Relaxed surfaces of TiS2 (Fd-3m)

Miller indices refer to the conventional cell with roughly a = 9.8 Å. A slab's termination, or an adsorbate's site, needn't be the most stable one. Unless it was free, the lattice is the bulk crystal's, which may come from another functional.

A (100) slab (16 S and 8 Ti atoms), relaxed in RPBE:
24
Lattice="7.0642 0 0 0 7.0642 0 0 0 22.2808" pbc="T T F"
S 5.298 1.617 7.202
S 5.298 5.447 7.202
S 1.766 1.624 7.417
S 1.766 5.44 7.417
Ti 3.69 0 7.673
Ti 6.906 0 7.673
Ti 1.766 1.856 9.793
Ti 1.766 5.208 9.793
S 0.053 3.532 9.937
S 3.479 3.532 9.937
S 0.072 0 9.962
S 3.461 0 9.962
S 1.766 1.819 12.344
S 5.298 1.838 12.319
S 1.766 5.245 12.344
S 5.298 5.227 12.319
Ti 0.09 3.532 12.487
Ti 3.442 3.532 12.487
Ti 5.298 1.608 14.607
Ti 5.298 5.456 14.607
S 3.674 3.532 14.864
S 6.922 3.532 14.864
S 3.681 0 15.079
S 6.915 0 15.079

A (100) slab with H added as an adsorbate (1 H, 16 S and 8 Ti atoms), relaxed in RPBE with the first 12 atoms held:
25
Lattice="7.0642 0 0 0 7.0642 0 0 0 22.2808" pbc="T T F"
S 5.298 1.617 5.952
S 5.298 5.447 5.952
S 1.766 1.624 6.167
S 1.766 5.44 6.167
Ti 3.69 0 6.423
Ti 6.906 0 6.423
Ti 1.766 1.856 8.543
Ti 1.766 5.208 8.543
S 0.072 0 8.712
S 3.461 0 8.712
S 0.053 3.532 8.687
S 3.479 3.532 8.687
S 1.763 1.823 11.116
S 5.296 1.812 11.096
Ti 0.118 3.532 11.106
Ti 3.417 3.532 11.137
S 1.763 5.241 11.116
S 5.296 5.253 11.096
Ti 5.337 1.762 13.351
Ti 5.337 5.303 13.351
S 3.661 3.532 13.648
S 6.945 3.532 13.637
S 3.493 0 13.897
S 6.7 0 14.093
H 3.752 0 15.229

A (100) slab with H added as an adsorbate (1 H, 16 S and 8 Ti atoms), relaxed in RPBE with the first 12 atoms held:
25
Lattice="7.0642 0 0 0 7.0642 0 0 0 22.2808" pbc="T T F"
S 5.298 1.617 5.952
S 5.298 5.447 5.952
S 1.766 1.624 6.167
S 1.766 5.44 6.167
Ti 3.69 0 6.423
Ti 6.906 0 6.423
Ti 1.766 1.856 8.543
Ti 1.766 5.208 8.543
S 0.072 0 8.712
S 3.461 0 8.712
S 0.053 3.532 8.687
S 3.479 3.532 8.687
Ti 3.428 3.532 11.045
S 1.789 1.834 11.126
S 5.309 1.826 11.106
S 1.789 5.23 11.126
S 5.309 5.238 11.106
Ti 0.089 3.532 11.15
Ti 5.383 1.561 13.381
Ti 5.383 5.503 13.381
S 6.846 3.532 13.674
S 7.019 0 13.799
S 3.778 3.532 13.789
S 3.753 0 13.941
H 2.447 3.532 14.092
